Relaxed structures from a DFT study of Zn on Pt's site at the 1/2⟨110⟩ 60° dislocation in Pt (Fm-3m)

They can include metastable forms and reference structures, such as a clean host or a free molecule. Learned potentials proposed many of the starting structures, and made any amorphous part.

The defect in the dipole's cell (Pt629Zn), relaxed in PBEsol with the first 432 atoms held:
630
Lattice="42.2779 0 -0.6929 1.1936 27.1104 0.6847 0 0 8.3149" pbc="T T T"
Pt 24.826 0.915 -0.37
Pt 29.762 0.766 -0.285
Pt 19.886 1.14 -0.294
Pt 26.504 3.087 -0.287
Pt 14.929 1.365 -0.198
Pt 28.166 5.28 -0.194
Pt 23.306 5.441 -0.23
Pt 25.012 7.633 -0.173
Pt 31.406 2.979 -0.138
Pt 41.211 3.319 -0.053
Pt 33.006 5.25 -0.098
Pt 37.839 5.403 -0.083
Pt 29.799 7.508 -0.136
Pt 26.667 9.852 -0.117
Pt 34.724 0.798 -0.013
Pt 39.685 1.034 0.012
Pt 36.293 3.096 -0.031
Pt 23.578 12.271 -0.046
Pt 25.168 14.496 0.01
Pt 20.491 14.74 0.061
Pt 22.11 16.962 0.119
Pt 6.497 8.136 0.16
Pt 23.827 19.183 0.162
Pt 19.104 19.406 0.208
Pt 25.807 21.382 0.175
Pt 20.867 21.591 0.25
Pt 29.29 25.69 0.233
Pt 3.283 10.302 0.276
Pt 22.611 23.738 0.27
Pt 24.325 25.874 0.278
Pt 1.832 7.935 0.397
Pt 19.376 26.111 0.375
Pt 3.902 3.552 0.641
Pt 0.425 5.613 0.55
Pt 2.385 1.282 0.67
Pt 5.384 5.79 0.67
Pt 7.409 1.505 0.841
Pt 27.291 0.828 1.023
Pt 22.359 1.022 1.047
Pt 17.409 1.259 1.143
Pt 24.053 3.176 1.091
Pt 12.444 1.446 1.191
Pt 28.954 3.017 1.151
Pt 19.124 3.394 1.151
Pt 9.064 3.68 1.159
Pt 30.59 5.237 1.244
Pt 25.738 5.352 1.16
Pt 20.866 5.542 1.173
Pt 15.929 5.752 1.247
Pt 27.405 7.556 1.227
Pt 22.625 7.728 1.214
Pt 32.248 0.738 1.261
Pt 33.849 3.011 1.324
Pt 14.135 3.605 1.255
Pt 35.419 5.313 1.308
Pt 40.266 5.507 1.277
Pt 10.762 5.854 1.346
Pt 17.899 7.949 1.26
Pt 13.284 8.148 1.343
Pt 24.306 9.941 1.27
Pt 19.616 10.17 1.302
Pt 25.925 12.167 1.324
Pt 37.2 0.908 1.405
Pt 42.171 1.156 1.377
Pt 38.747 3.204 1.353
Pt 8.763 8.133 1.436
Pt 14.958 10.408 1.369
Pt 21.236 12.392 1.36
Pt 16.558 12.638 1.411
Pt 22.828 14.614 1.423
Pt 2.049 26.11 1.411
Pt 7.009 26.345 1.436
Pt 10.299 10.499 1.458
Pt 11.866 12.784 1.473
Pt 18.149 14.861 1.467
Pt 13.451 15.044 1.499
Pt 8.742 15.061 1.545
Pt 24.44 16.837 1.476
Pt 19.773 17.083 1.526
Pt 15.062 17.283 1.539
Pt 10.327 17.362 1.539
Pt 7.154 19.589 1.536
Pt 3.893 21.74 1.505
Pt 8.726 21.892 1.52
Pt 5.439 24.047 1.453
Pt 5.625 10.413 1.583
Pt 7.17 12.741 1.56
Pt 5.595 17.263 1.58
Pt 21.477 19.298 1.577
Pt 16.719 19.502 1.596
Pt 11.931 19.631 1.558
Pt 23.322 21.483 1.603
Pt 13.566 21.857 1.617
Pt 25.098 23.625 1.606
Pt 10.327 24.161 1.561
Pt 26.805 25.769 1.621
Pt 4.186 8.041 1.68
Pt 18.426 21.693 1.653
Pt 20.14 23.853 1.695
Pt 15.229 24.049 1.711
Pt 21.849 25.993 1.715
Pt 11.971 26.372 1.709
Pt 16.908 26.219 1.792
Pt 2.878 5.714 1.933
Pt 1.406 3.435 2.005
Pt 4.893 1.414 2.082
Pt 6.46 3.672 2.175
Pt 24.826 0.915 2.402
Pt 29.762 0.766 2.487
Pt 19.886 1.14 2.478
Pt 9.943 1.492 2.474
Pt 26.504 3.087 2.484
Pt 21.594 3.28 2.498
Pt 23.306 5.441 2.541
Pt 14.929 1.365 2.573
Pt 31.406 2.979 2.634
Pt 16.637 3.508 2.587
Pt 28.166 5.28 2.577
Pt 18.411 5.65 2.59
Pt 8.079 5.824 2.644
Pt 29.799 7.508 2.636
Pt 25.012 7.633 2.599
Pt 20.252 7.835 2.617
Pt 36.293 3.096 2.741
Pt 41.211 3.319 2.719
Pt 11.615 3.668 2.662
Pt 33.006 5.25 2.674
Pt 37.839 5.403 2.688
Pt 13.394 5.828 2.683
Pt 15.576 8.061 2.684
Pt 26.667 9.852 2.654
Pt 21.955 10.049 2.667
Pt 17.285 10.295 2.717
Pt 23.578 12.271 2.726
Pt 34.724 0.798 2.759
Pt 39.685 1.034 2.783
Pt 11.017 8.177 2.773
Pt 12.629 10.482 2.798
Pt 18.898 12.518 2.77
Pt 14.214 12.732 2.826
Pt 25.168 14.496 2.782
Pt 20.491 14.74 2.833
Pt 2.986 23.939 2.84
Pt 4.534 26.236 2.789
Pt 6.497 8.136 2.932
Pt 7.97 10.47 2.898
Pt 9.519 12.784 2.899
Pt 15.803 14.967 2.87
Pt 11.096 15.078 2.904
Pt 22.11 16.962 2.891
Pt 17.423 17.193 2.923
Pt 7.96 17.331 2.938
Pt 12.695 17.344 2.923
Pt 23.827 19.183 2.934
Pt 4.767 19.512 2.939
Pt 9.541 19.634 2.925
Pt 25.807 21.382 2.947
Pt 6.312 21.83 2.886
Pt 11.142 21.902 2.95
Pt 7.883 24.131 2.87
Pt 9.486 26.403 2.935
Pt 3.283 10.302 3.048
Pt 4.817 12.664 3.001
Pt 6.387 15.004 2.968
Pt 19.104 19.406 2.98
Pt 14.325 19.58 2.967
Pt 20.867 21.591 3.021
Pt 15.994 21.783 3.035
Pt 22.611 23.738 3.042
Pt 12.779 24.121 3.044
Pt 29.29 25.69 3.004
Pt 24.325 25.874 3.05
Pt 17.681 23.958 3.103
Pt 19.376 26.111 3.147
Pt 1.832 7.935 3.169
Pt 14.443 26.308 3.173
Pt 0.425 5.613 3.322
Pt 2.385 1.282 3.441
Pt 3.902 3.552 3.412
Pt 5.385 5.79 3.442
Pt 7.409 1.505 3.613
Pt 27.291 0.828 3.794
Pt 22.359 1.022 3.818
Pt 17.409 1.259 3.915
Pt 28.954 3.017 3.923
Pt 24.053 3.176 3.863
Pt 19.124 3.394 3.923
Pt 9.064 3.68 3.931
Pt 25.738 5.352 3.931
Pt 20.866 5.543 3.944
Pt 32.248 0.738 4.032
Pt 12.444 1.446 3.963
Pt 14.135 3.605 4.027
Pt 30.59 5.237 4.016
Pt 40.266 5.507 4.048
Pt 15.929 5.752 4.018
Pt 27.405 7.556 3.998
Pt 22.625 7.728 3.986
Pt 17.9 7.949 4.032
Pt 24.306 9.941 4.042
Pt 42.171 1.156 4.149
Pt 33.849 3.011 4.096
Pt 38.747 3.204 4.125
Pt 35.419 5.313 4.079
Pt 10.763 5.854 4.118
Pt 13.284 8.148 4.114
Pt 19.616 10.17 4.074
Pt 14.958 10.408 4.14
Pt 25.925 12.167 4.095
Pt 21.236 12.392 4.132
Pt 37.2 0.908 4.177
Pt 8.763 8.133 4.208
Pt 10.299 10.499 4.23
Pt 16.558 12.638 4.183
Pt 11.866 12.784 4.245
Pt 22.828 14.614 4.195
Pt 18.149 14.861 4.239
Pt 24.44 16.837 4.247
Pt 5.439 24.047 4.225
Pt 2.049 26.11 4.182
Pt 7.009 26.345 4.208
Pt 7.17 12.741 4.331
Pt 13.451 15.044 4.271
Pt 8.742 15.061 4.316
Pt 19.773 17.083 4.298
Pt 15.062 17.283 4.311
Pt 10.327 17.362 4.311
Pt 21.477 19.298 4.349
Pt 7.153 19.589 4.308
Pt 11.931 19.631 4.33
Pt 3.893 21.74 4.277
Pt 8.726 21.892 4.292
Pt 10.327 24.161 4.332
Pt 5.625 10.413 4.355
Pt 5.595 17.263 4.352
Pt 16.719 19.502 4.367
Pt 23.322 21.483 4.375
Pt 18.426 21.693 4.425
Pt 13.566 21.857 4.389
Pt 25.097 23.625 4.377
Pt 26.805 25.769 4.392
Pt 4.186 8.041 4.452
Pt 20.14 23.853 4.467
Pt 15.229 24.049 4.482
Pt 21.849 25.992 4.487
Pt 11.971 26.372 4.48
Pt 16.908 26.219 4.564
Pt 2.878 5.714 4.705
Pt 1.406 3.435 4.777
Pt 4.894 1.414 4.854
Pt 6.46 3.672 4.947
Pt 24.826 0.915 5.174
Pt 19.886 1.14 5.25
Pt 9.943 1.492 5.246
Pt 29.762 0.766 5.259
Pt 14.929 1.365 5.345
Pt 26.504 3.087 5.256
Pt 21.594 3.28 5.27
Pt 28.166 5.28 5.349
Pt 23.306 5.441 5.313
Pt 31.406 2.979 5.406
Pt 16.638 3.508 5.359
Pt 11.615 3.668 5.433
Pt 33.006 5.25 5.445
Pt 18.412 5.65 5.362
Pt 8.079 5.824 5.416
Pt 29.799 7.508 5.408
Pt 25.012 7.633 5.37
Pt 20.252 7.835 5.389
Pt 26.667 9.852 5.426
Pt 21.955 10.049 5.439
Pt 34.724 0.798 5.53
Pt 36.293 3.096 5.513
Pt 41.211 3.319 5.491
Pt 37.839 5.403 5.46
Pt 13.394 5.828 5.455
Pt 15.576 8.061 5.456
Pt 11.017 8.177 5.545
Pt 17.285 10.295 5.489
Pt 23.578 12.271 5.498
Pt 18.898 12.518 5.542
Pt 39.685 1.034 5.555
Pt 12.629 10.482 5.569
Pt 14.214 12.732 5.597
Pt 25.168 14.495 5.554
Pt 20.491 14.74 5.604
Pt 15.803 14.967 5.641
Pt 2.986 23.939 5.612
Pt 7.883 24.131 5.642
Pt 4.534 26.236 5.56
Pt 6.497 8.136 5.703
Pt 7.97 10.47 5.67
Pt 9.519 12.784 5.67
Pt 6.387 15.004 5.739
Pt 11.096 15.078 5.675
Pt 22.11 16.962 5.663
Pt 17.423 17.193 5.695
Pt 7.96 17.331 5.71
Pt 12.695 17.344 5.695
Pt 23.827 19.183 5.705
Pt 4.767 19.512 5.711
Pt 9.541 19.634 5.697
Pt 14.325 19.58 5.739
Pt 25.806 21.382 5.718
Pt 6.312 21.83 5.658
Pt 11.142 21.902 5.722
Pt 9.486 26.403 5.706
Pt 3.283 10.302 5.819
Pt 4.817 12.664 5.772
Pt 19.104 19.406 5.751
Pt 20.867 21.591 5.793
Pt 15.994 21.783 5.807
Pt 22.61 23.738 5.813
Pt 12.779 24.121 5.815
Pt 29.29 25.69 5.776
Pt 24.325 25.874 5.822
Pt 1.832 7.935 5.94
Pt 17.68 23.958 5.875
Pt 19.376 26.111 5.919
Pt 14.443 26.308 5.944
Pt 0.425 5.613 6.093
Pt 2.385 1.282 6.213
Pt 3.902 3.552 6.184
Pt 5.385 5.79 6.213
Pt 7.409 1.505 6.384
Pt 27.291 0.828 6.566
Pt 22.359 1.022 6.59
Pt 24.053 3.176 6.634
Pt 17.409 1.259 6.687
Pt 12.444 1.446 6.735
Pt 28.954 3.017 6.695
Pt 19.124 3.394 6.695
Pt 9.064 3.68 6.702
Pt 25.738 5.352 6.703
Pt 20.866 5.543 6.716
Pt 32.248 0.738 6.804
Pt 14.135 3.605 6.798
Pt 30.59 5.237 6.788
Pt 40.266 5.507 6.82
Pt 15.929 5.752 6.79
Pt 27.405 7.556 6.77
Pt 22.625 7.728 6.758
Pt 17.9 7.949 6.803
Pt 24.306 9.941 6.814
Pt 19.616 10.17 6.846
Pt 37.2 0.908 6.948
Pt 42.171 1.156 6.921
Pt 33.849 3.011 6.867
Pt 38.747 3.204 6.897
Pt 35.419 5.313 6.851
Pt 10.762 5.854 6.889
Pt 13.284 8.148 6.886
Pt 14.958 10.408 6.912
Pt 25.925 12.167 6.867
Pt 21.236 12.392 6.904
Pt 8.763 8.133 6.98
Pt 10.299 10.499 7.002
Pt 16.558 12.638 6.954
Pt 11.866 12.784 7.017
Pt 22.828 14.614 6.966
Pt 18.149 14.861 7.011
Pt 13.451 15.044 7.042
Pt 24.44 16.837 7.019
Pt 3.893 21.74 7.048
Pt 5.439 24.047 6.996
Pt 2.049 26.11 6.954
Pt 7.009 26.345 6.979
Pt 5.625 10.413 7.126
Pt 7.17 12.741 7.103
Pt 8.742 15.061 7.088
Pt 19.773 17.083 7.07
Pt 5.595 17.263 7.123
Pt 15.062 17.283 7.083
Pt 10.327 17.362 7.083
Pt 21.477 19.298 7.12
Pt 16.719 19.502 7.139
Pt 7.153 19.589 7.08
Pt 11.931 19.631 7.101
Pt 23.322 21.483 7.147
Pt 8.726 21.892 7.063
Pt 25.097 23.625 7.149
Pt 10.327 24.161 7.104
Pt 4.186 8.041 7.224
Pt 18.426 21.693 7.196
Pt 13.566 21.857 7.16
Pt 20.14 23.853 7.239
Pt 26.805 25.769 7.164
Pt 15.229 24.049 7.254
Pt 21.849 25.992 7.259
Pt 16.908 26.219 7.336
Pt 11.971 26.372 7.252
Pt 1.406 3.435 7.549
Pt 2.878 5.714 7.477
Pt 4.893 1.414 7.625
Pt 6.46 3.672 7.718
Pt 9.943 1.492 8.018
Pt 21.594 3.28 8.042
Pt 16.637 3.508 8.131
Pt 18.411 5.65 8.134
Pt 11.615 3.668 8.205
Pt 8.079 5.824 8.187
Pt 13.393 5.828 8.227
Pt 20.252 7.835 8.16
Pt 15.576 8.061 8.227
Pt 21.955 10.049 8.211
Pt 11.017 8.177 8.317
Pt 17.285 10.295 8.261
Pt 12.629 10.482 8.341
Pt 18.898 12.518 8.314
Pt 4.533 26.236 8.332
Pt 7.97 10.47 8.442
Pt 14.214 12.732 8.369
Pt 9.519 12.784 8.442
Pt 15.803 14.967 8.413
Pt 11.096 15.078 8.447
Pt 6.312 21.83 8.429
Pt 2.986 23.939 8.384
Pt 7.883 24.131 8.414
Pt 4.817 12.664 8.544
Pt 6.387 15.004 8.511
Pt 17.423 17.193 8.467
Pt 7.96 17.331 8.482
Pt 12.695 17.344 8.467
Pt 4.767 19.512 8.483
Pt 9.541 19.634 8.468
Pt 14.325 19.58 8.511
Pt 11.142 21.902 8.493
Pt 9.485 26.403 8.478
Pt 15.994 21.783 8.578
Pt 17.68 23.958 8.647
Pt 12.779 24.121 8.587
Pt 14.443 26.308 8.716
Pt 40.859 10.076 -0.263
Pt 42.394 12.444 -0.334
Pt 39.258 14.591 -0.259
Pt 39.348 7.728 -0.169
Pt 36.134 9.895 -0.158
Pt 37.695 12.247 -0.209
Pt 34.578 7.557 -0.114
Pt 31.402 9.775 -0.116
Pt 28.279 12.095 -0.077
Pt 32.984 12.078 -0.121
Pt 29.867 14.357 -0.051
Pt 34.572 14.435 -0.137
Pt 31.437 16.643 -0.037
Pt 32.977 19.004 -0.021
Pt 26.768 16.728 0.054
Pt 28.445 18.989 0.078
Pt 30.983 21.283 0.074
Pt 27.601 23.53 0.166
Pt 32.671 23.467 0.267
Pt 34.327 25.635 0.588
Pt 36.344 21.338 0.773
Pt 37.826 23.588 0.784
Pt 42.8 23.823 0.782
Pt 39.345 25.862 0.752
Pt 41.303 21.527 0.871
Pt 39.89 19.2 1.028
Pt 40.045 12.333 1.118
Pt 41.605 14.704 1.062
Pt 38.407 16.843 1.121
Pt 41.733 7.83 1.162
Pt 38.497 9.975 1.181
Pt 35.344 12.162 1.223
Pt 36.904 14.513 1.177
Pt 35.246 18.98 1.25
Pt 32.191 7.506 1.27
Pt 36.962 7.635 1.253
Pt 29.034 9.794 1.271
Pt 33.771 9.816 1.256
Pt 30.633 12.063 1.291
Pt 32.216 14.361 1.293
Pt 33.768 16.671 1.285
Pt 27.514 14.404 1.367
Pt 29.097 16.656 1.395
Pt 30.715 18.959 1.417
Pt 26.152 19.073 1.509
Pt 28.344 21.308 1.508
Pt 33.63 21.316 1.548
Pt 30.121 23.47 1.532
Pt 4.031 14.919 1.63
Pt 2.379 19.418 1.589
Pt 0.936 10.185 1.743
Pt 2.466 12.557 1.679
Pt 0.866 17.069 1.679
Pt 31.791 25.649 1.724
Pt 35.27 23.46 2.032
Pt 36.837 25.727 2.114
Pt 41.838 25.987 2.123
Pt 40.323 23.707 2.187
Pt 42.272 19.312 2.337
Pt 38.851 21.428 2.261
Pt 42.396 12.443 2.438
Pt 40.858 10.074 2.508
Pt 39.248 14.597 2.509
Pt 40.792 16.957 2.45
Pt 37.543 19.1 2.512
Pt 39.348 7.726 2.602
Pt 36.135 9.886 2.612
Pt 32.989 12.085 2.649
Pt 37.698 12.223 2.567
Pt 34.559 14.408 2.633
Pt 36.101 16.728 2.571
Pt 34.577 7.557 2.657
Pt 31.404 9.779 2.654
Pt 28.279 12.093 2.695
Pt 29.861 14.354 2.72
Pt 31.419 16.64 2.743
Pt 32.975 18.993 2.746
Pt 26.768 16.727 2.826
Pt 28.445 18.989 2.849
Pt 30.973 21.284 2.846
Pt 1.463 21.636 2.916
Pt 27.602 23.53 2.938
Pt 3.23 17.174 3.008
Pt 32.672 23.461 3.041
Pt 1.678 14.815 3.075
Pt 34.326 25.636 3.359
Pt 36.345 21.343 3.547
Pt 39.345 25.861 3.523
Pt 41.304 21.528 3.642
Pt 37.827 23.588 3.555
Pt 42.799 23.823 3.552
Pt 41.603 14.7 3.832
Pt 39.897 19.202 3.798
Pt 41.733 7.829 3.934
Pt 40.048 12.332 3.888
Pt 38.427 16.845 3.916
Pt 32.19 7.508 4.041
Pt 36.961 7.629 4.026
Pt 29.035 9.794 4.043
Pt 33.77 9.815 4.028
Pt 38.499 9.962 3.955
Pt 35.344 12.144 3.998
Pt 36.904 14.494 3.964
Pt 35.239 18.984 4.023
Pt 30.633 12.062 4.063
Pt 27.512 14.401 4.139
Pt 32.207 14.359 4.068
Pt 33.766 16.662 4.064
Pt 29.089 16.656 4.17
Pt 30.714 18.964 4.188
Pt 26.152 19.073 4.28
Pt 28.347 21.308 4.28
Pt 33.652 21.306 4.323
Pt 30.122 23.47 4.305
Pt 4.031 14.919 4.402
Pt 2.381 19.419 4.361
Pt 0.935 10.185 4.515
Pt 2.466 12.557 4.45
Pt 0.874 17.07 4.452
Pt 31.792 25.647 4.496
Pt 35.274 23.463 4.804
Pt 36.838 25.728 4.884
Pt 41.839 25.987 4.895
Pt 38.855 21.427 5.033
Pt 40.326 23.707 4.959
Pt 42.273 19.311 5.11
Pt 42.396 12.442 5.209
Pt 40.795 16.957 5.212
Pt 40.858 10.074 5.281
Pt 37.698 12.222 5.329
Pt 39.251 14.594 5.286
Pt 37.543 19.097 5.286
Pt 34.577 7.556 5.429
Pt 39.348 7.725 5.375
Pt 31.404 9.779 5.428
Pt 36.134 9.884 5.386
Pt 32.988 12.085 5.423
Pt 34.558 14.408 5.408
Pt 36.096 16.73 5.418
Pt 28.279 12.093 5.467
Pt 29.862 14.355 5.494
Pt 31.423 16.64 5.504
Pt 32.971 18.989 5.523
Pt 26.768 16.727 5.597
Pt 28.445 18.989 5.622
Pt 30.986 21.284 5.617
Pt 1.463 21.635 5.688
Pt 27.601 23.53 5.71
Pt 1.677 14.814 5.847
Pt 3.229 17.174 5.78
Pt 32.676 23.46 5.812
Pt 34.328 25.635 6.131
Pt 36.363 21.338 6.325
Pt 37.831 23.592 6.325
Pt 42.801 23.824 6.324
Pt 39.348 25.863 6.294
Pt 41.305 21.526 6.414
Pt 41.605 14.704 6.603
Pt 39.891 19.198 6.573
Pt 41.733 7.829 6.705
Pt 38.497 9.974 6.729
Pt 40.046 12.332 6.658
Pt 36.904 14.509 6.748
Pt 38.422 16.843 6.698
Pt 32.191 7.507 6.812
Pt 36.962 7.635 6.798
Pt 29.034 9.794 6.814
Pt 33.771 9.816 6.799
Pt 30.633 12.062 6.834
Pt 35.343 12.158 6.772
Pt 32.219 14.362 6.842
Pt 35.239 18.987 6.79
Pt 27.515 14.404 6.912
Pt 29.098 16.656 6.943
Pt 33.781 16.674 6.857
Pt 30.715 18.96 6.96
Pt 26.152 19.073 7.052
Pt 2.379 19.417 7.133
Pt 28.349 21.309 7.052
Pt 33.661 21.314 7.093
Pt 30.123 23.47 7.076
Pt 2.466 12.557 7.222
Pt 4.031 14.919 7.173
Pt 0.867 17.068 7.227
Pt 0.936 10.185 7.287
Pt 31.792 25.649 7.266
Pt 35.279 23.463 7.575
Pt 40.329 23.711 7.731
Pt 36.84 25.729 7.657
Pt 41.838 25.986 7.667
Pt 38.861 21.437 7.802
Pt 42.268 19.309 7.882
Pt 40.776 16.954 7.991
Zn 36.09 16.748 8.149
Pt 37.536 19.087 8.06
Pt 1.463 21.635 8.459
Pt 1.678 14.814 8.619
Pt 3.23 17.173 8.552
